Relaxed surfaces of KAu5Ga8 (P-3m1)

Miller indices refer to the conventional cell with roughly a = 4.3 Å, c = 17.9 Å. A slab's termination, or an adsorbate's site, needn't be the most stable one. Unless it was free, the lattice is the bulk crystal's, which may come from another functional.

A (0001) slab (10 Au, 16 Ga and 2 K atoms), relaxed in r2SCAN:
28
Lattice="4.3064 0 0 0 7.4589 0 0 0 34.1661" pbc="T T F"
K 0 7.407 8.121
Au 0 2.529 10.163
Au 2.153 6.198 10.242
Ga 2.153 1.263 10.73
Ga 0 4.984 10.806
Ga 0 2.505 12.739
Ga 2.153 6.215 12.822
Au 2.153 1.266 13.44
Au 0 4.967 13.534
Ga 0 0.023 14.443
Ga 2.153 3.724 14.5
Ga 2.153 1.254 16.116
Ga 0 4.967 16.186
Au 0 0.015 17.048
Au 2.153 3.714 17.118
Ga 0 2.476 18.05
Ga 2.153 6.222 17.98
Ga 0 0.006 19.666
Ga 2.153 3.707 19.723
Au 2.153 6.221 20.632
Au 0 2.463 20.726
Ga 0 4.973 21.344
Ga 2.153 1.225 21.427
Ga 0 2.466 23.436
Ga 2.153 6.205 23.36
Au 0 4.99 23.924
Au 2.153 1.2 24.003
K 2.153 3.781 26.045

A (0001) slab (5 Au, 8 Ga and 1 K atoms), relaxed in r2SCAN with the first 6 atoms held:
14
Lattice="4.3064 0 0 -2.1532 3.7295 0 0 0 31.7387" pbc="T T F"
Ga 2.153 1.243 13.714
Au 0 0 14.656
Ga 0 2.486 15.598
Ga 0 0 17.271
Au 0 2.486 18.264
Ga 2.153 1.243 18.954
Au 0 2.486 7.738
Ga 2.153 1.243 8.32
Ga 0 2.486 10.293
Au 2.153 1.243 11.055
Ga 0 0 12.038
Ga 0 2.486 20.986
Au 2.153 1.243 21.543
K 0 0 23.719

A (01-12) slab (15 Au, 24 Ga and 3 K atoms), relaxed in r2SCAN:
42
Lattice="4.3064 0 0 0 20.0455 0 0 0 24.8897" pbc="T T F"
Ga 2.153 14.936 7.933
Ga 0 11.125 8.102
Ga 2.153 7.364 8.234
Ga 0 3.792 8.337
Au 0 16.048 8.607
K 2.153 18.747 8.735
Au 2.153 12.458 8.755
Au 0 8.681 8.946
Au 2.153 4.894 9.113
Au 0 1.44 9.42
Ga 2.153 10.001 9.737
Ga 0 13.6 9.67
Ga 0 6.265 9.949
Ga 2.153 2.424 10.273
Ga 0 16.324 11.124
Ga 2.153 12.45 11.458
Ga 0 8.691 11.619
Ga 2.153 5.09 11.72
Au 2.153 17.301 12.06
Au 0 13.847 12.254
K 0 0 12.445
Au 2.153 10.023 12.445
Au 0 6.198 12.636
Au 2.153 2.745 12.829
Ga 2.153 14.956 13.17
Ga 0 11.355 13.27
Ga 2.153 7.596 13.432
Ga 0 3.722 13.766
Ga 2.153 17.622 14.616
Ga 0 13.78 14.941
Ga 0 6.446 15.22
Ga 2.153 10.045 15.153
Au 0 18.605 15.47
Au 2.153 15.151 15.776
Au 0 11.365 15.944
Au 2.153 7.587 16.135
K 2.153 1.298 16.155
Au 0 3.998 16.283
Ga 0 16.253 16.553
Ga 2.153 12.682 16.656
Ga 0 8.921 16.788
Ga 2.153 5.11 16.957
